Relaxed structures: Os(0001) on TaC(110) (rock salt structure)

The metal film is strained to fit the substrate, and the learned potential PET-MAD placed it. DFT then relaxed the substrate's upper half and the film's two nearest planes, with the rest of the film rigid.

The interface (36 C, 56 Os and 36 Ta atoms), relaxed in r2SCAN+rVV10:
128
Lattice="0 4.4543 0 -18.8978 0 0 0 0 27.9112" pbc="T T F"
C -15.748 2.229 5.5
C -12.598 2.229 5.5
C -9.448 2.229 5.5
C -6.299 2.229 5.5
C -3.149 2.229 5.5
C 0 2.229 5.5
Ta -15.748 0.002 5.689
Ta -12.598 0.002 5.689
Ta -9.448 0.002 5.689
Ta -6.299 0.002 5.689
Ta -3.149 0.002 5.689
Ta 0 0.002 5.689
Ta -17.322 2.229 6.975
Ta -14.173 2.229 6.975
Ta -11.023 2.229 6.975
Ta -7.873 2.229 6.975
Ta -4.724 2.229 6.975
Ta -1.574 2.229 6.975
C -17.323 0.002 7.067
C -14.173 0.002 7.067
C -11.023 0.002 7.067
C -7.874 0.002 7.067
C -4.724 0.002 7.067
C -1.574 0.002 7.067
Ta -15.748 0 8.652
Ta -12.599 0 8.652
Ta -9.449 0 8.652
Ta -6.299 0 8.652
Ta -3.15 0 8.652
Ta 0 0 8.652
C -15.748 2.227 8.652
C -12.599 2.227 8.652
C -9.449 2.227 8.652
C -6.299 2.227 8.652
C -3.15 2.227 8.652
C 0 2.227 8.652
C -17.302 0.002 10.219
C -14.169 0.004 10.234
C -11.024 0.005 10.243
C -7.878 0.005 10.234
C -4.745 0.002 10.22
C -1.575 0.001 10.195
Ta -11.024 2.233 10.22
Ta -1.575 2.228 10.228
Ta -17.302 2.23 10.256
Ta -14.165 2.232 10.254
Ta -7.882 2.234 10.254
Ta -4.745 2.23 10.256
Ta -3.135 0.001 11.766
Ta -0.014 0.001 11.765
C -15.765 2.225 11.847
C -12.609 2.223 11.85
C -9.439 2.222 11.85
C -6.283 2.225 11.846
C -3.135 2.228 11.802
C -0.015 2.228 11.803
Ta -12.624 4.449 11.811
Ta -9.424 4.448 11.811
Ta -15.783 4.452 11.837
Ta -6.264 4.452 11.837
C -1.575 0.001 13.249
Ta -17.373 2.225 13.327
Ta -14.21 2.222 13.341
Ta -11.024 2.224 13.304
Ta -7.837 2.222 13.341
Ta -4.675 2.225 13.327
Ta -1.575 2.227 13.321
C -17.372 4.454 13.278
C -4.676 4.454 13.278
C -14.078 4.451 13.414
C -11.024 4.452 13.37
C -7.969 4.451 13.414
Os -12.4 0.005 14.931
Os -9.65 0.005 14.931
Os -17.721 0.005 15.237
Os -15.04 0.007 15.192
Os -7.01 0.007 15.192
Os -4.329 0.005 15.237
Os -1.575 0.006 15.232
Os -2.954 2.229 15.823
Os -0.197 2.229 15.823
Os -16.375 2.23 15.868
Os -13.679 2.232 15.904
Os -11.025 2.222 15.9
Os -8.37 2.232 15.904
Os -5.675 2.23 15.868
Os -13.732 4.44 17.536
Os -11.025 4.434 17.526
Os -8.317 4.44 17.536
Os -16.436 4.448 17.588
Os -5.614 4.448 17.587
Os -2.92 4.451 17.574
Os -0.231 4.451 17.574
Os -17.765 2.229 18.09
Os -15.053 2.226 18.106
Os -12.361 2.219 18.113
Os -9.689 2.219 18.113
Os -6.996 2.226 18.106
Os -4.285 2.229 18.09
Os -1.576 2.23 18.077
Os -16.424 1.47 20.18
Os -13.725 1.47 20.18
Os -11.025 1.47 20.18
Os -8.325 1.47 20.18
Os -5.625 1.47 20.18
Os -2.926 1.47 20.18
Os -0.226 1.47 20.18
Os -17.774 3.697 20.18
Os -15.074 3.697 20.18
Os -12.375 3.697 20.18
Os -9.675 3.697 20.18
Os -6.975 3.697 20.18
Os -4.276 3.697 20.18
Os -1.576 3.697 20.18
Os -17.774 2.212 22.335
Os -15.075 2.212 22.335
Os -12.375 2.212 22.335
Os -9.675 2.212 22.335
Os -6.975 2.212 22.335
Os -4.276 2.212 22.335
Os -1.576 2.212 22.335
Os -16.424 4.439 22.335
Os -13.725 4.439 22.335
Os -11.025 4.439 22.335
Os -8.325 4.439 22.335
Os -5.625 4.439 22.335
Os -2.926 4.439 22.335
Os -0.226 4.439 22.335

The strained film alone (56 Os atoms), relaxed in r2SCAN+rVV10:
56
Lattice="0 4.4543 0 -18.8978 0 0 0 0 27.9112" pbc="T T F"
Os -17.774 0.019 15.364
Os -15.074 0.018 15.365
Os -12.371 0.014 15.365
Os -9.673 0.014 15.361
Os -6.974 0.018 15.362
Os -4.275 0.019 15.364
Os -1.576 0.019 15.364
Os -16.424 2.248 15.819
Os -13.724 2.247 15.822
Os -8.325 2.247 15.819
Os -5.625 2.249 15.82
Os -2.925 2.249 15.82
Os -0.226 2.249 15.82
Os -11.025 2.257 15.819
Os -16.424 0 17.577
Os -13.726 0.001 17.586
Os -11.026 0.004 17.579
Os -8.326 0.001 17.575
Os -5.625 0.001 17.582
Os -2.926 0.001 17.584
Os -0.226 0.001 17.586
Os -17.773 2.224 18.08
Os -15.076 2.224 18.08
Os -12.374 2.225 18.08
Os -9.675 2.226 18.079
Os -6.976 2.224 18.079
Os -4.276 2.224 18.08
Os -1.576 2.224 18.08
Os -16.424 1.47 20.18
Os -13.725 1.47 20.18
Os -11.025 1.47 20.18
Os -8.325 1.47 20.18
Os -5.625 1.47 20.18
Os -2.926 1.47 20.18
Os -0.226 1.47 20.18
Os -17.774 3.697 20.18
Os -15.074 3.697 20.18
Os -12.375 3.697 20.18
Os -9.675 3.697 20.18
Os -6.975 3.697 20.18
Os -4.276 3.697 20.18
Os -1.576 3.697 20.18
Os -17.774 2.212 22.335
Os -15.075 2.212 22.335
Os -12.375 2.212 22.335
Os -9.675 2.212 22.335
Os -6.975 2.212 22.335
Os -4.276 2.212 22.335
Os -1.576 2.212 22.335
Os -16.424 4.439 22.335
Os -13.725 4.439 22.335
Os -11.025 4.439 22.335
Os -8.325 4.439 22.335
Os -5.625 4.439 22.335
Os -2.926 4.439 22.335
Os -0.226 4.439 22.335

The substrate's slab alone (36 C and 36 Ta atoms), relaxed in r2SCAN+rVV10:
72
Lattice="0 4.4543 0 -18.8978 0 0 0 0 27.9112" pbc="T T F"
C -15.748 2.229 5.5
C -12.598 2.229 5.5
C -9.448 2.229 5.5
C -6.299 2.229 5.5
C -3.149 2.229 5.5
C 0 2.229 5.5
Ta -15.748 0.002 5.689
Ta -12.598 0.002 5.689
Ta -9.448 0.002 5.689
Ta -6.299 0.002 5.689
Ta -3.149 0.002 5.689
Ta 0 0.002 5.689
Ta -17.322 2.229 6.975
Ta -14.173 2.229 6.975
Ta -11.023 2.229 6.975
Ta -7.873 2.229 6.975
Ta -4.724 2.229 6.975
Ta -1.574 2.229 6.975
C -17.323 0.002 7.067
C -14.173 0.002 7.067
C -11.023 0.002 7.067
C -7.874 0.002 7.067
C -4.724 0.002 7.067
C -1.574 0.002 7.067
Ta -15.748 0 8.652
Ta -12.599 0 8.652
Ta -9.449 0 8.652
Ta -6.299 0 8.652
Ta -3.15 0 8.652
Ta 0 0 8.652
C -15.748 2.227 8.652
C -12.599 2.227 8.652
C -9.449 2.227 8.652
C -6.299 2.227 8.652
C -3.15 2.227 8.652
C 0 2.227 8.652
C -17.323 4.453 10.23
C -14.173 4.453 10.23
C -11.024 4.453 10.23
C -7.874 4.453 10.23
C -4.724 4.453 10.23
C -1.575 4.453 10.23
Ta -17.323 2.226 10.256
Ta -14.174 2.226 10.256
Ta -11.024 2.226 10.256
Ta -7.874 2.226 10.256
Ta -4.725 2.226 10.256
Ta -1.575 2.226 10.256
C -15.748 2.227 11.825
C -12.599 2.227 11.825
C -9.449 2.227 11.825
C -6.299 2.227 11.825
C -3.15 2.227 11.825
C 0 2.227 11.825
Ta -15.748 0 11.908
Ta -12.599 0 11.908
Ta -9.449 0 11.908
Ta -6.299 0 11.908
Ta -3.15 0 11.908
Ta 0 0 11.908
Ta -17.323 2.227 13.203
Ta -14.174 2.227 13.203
Ta -11.024 2.227 13.203
Ta -7.874 2.227 13.203
Ta -4.725 2.227 13.203
Ta -1.575 2.227 13.203
C -17.323 4.454 13.389
C -14.174 4.454 13.389
C -11.024 4.454 13.389
C -7.874 4.454 13.389
C -4.725 4.454 13.389
C -1.575 4.454 13.389

The strained film alone (56 Os atoms), relaxed in r2SCAN+rVV10:
56
Lattice="0 4.4543 0 -18.8978 0 0 0 0 27.9112" pbc="T T F"
Os -17.86 0.919 15.464
Os -15.16 0.919 15.464
Os -12.461 0.919 15.464
Os -9.761 0.919 15.464
Os -7.061 0.919 15.464
Os -4.362 0.919 15.464
Os -1.662 0.919 15.464
Os -16.51 3.146 15.464
Os -13.811 3.146 15.464
Os -11.111 3.146 15.464
Os -8.411 3.146 15.464
Os -5.712 3.146 15.464
Os -3.012 3.146 15.464
Os -0.312 3.146 15.464
Os -16.511 1.645 17.604
Os -13.811 1.645 17.604
Os -11.111 1.645 17.604
Os -8.411 1.645 17.604
Os -5.712 1.645 17.604
Os -3.012 1.645 17.604
Os -0.312 1.645 17.604
Os -17.86 3.873 17.604
Os -15.161 3.873 17.604
Os -12.461 3.873 17.604
Os -9.761 3.873 17.604
Os -7.061 3.873 17.604
Os -4.362 3.873 17.604
Os -1.662 3.873 17.604
Os -17.86 0.925 19.794
Os -15.161 0.925 19.794
Os -12.461 0.925 19.794
Os -9.761 0.925 19.794
Os -7.062 0.925 19.794
Os -4.362 0.925 19.794
Os -1.662 0.925 19.794
Os -16.511 3.152 19.794
Os -13.811 3.152 19.794
Os -11.111 3.152 19.794
Os -8.411 3.152 19.794
Os -5.712 3.152 19.794
Os -3.012 3.152 19.794
Os -0.312 3.152 19.794
Os -16.511 1.667 21.95
Os -13.811 1.667 21.95
Os -11.111 1.667 21.95
Os -8.412 1.667 21.95
Os -5.712 1.667 21.95
Os -3.012 1.667 21.95
Os -0.312 1.667 21.95
Os -17.86 3.894 21.95
Os -15.161 3.894 21.95
Os -12.461 3.894 21.95
Os -9.761 3.894 21.95
Os -7.062 3.894 21.95
Os -4.362 3.894 21.95
Os -1.662 3.894 21.95
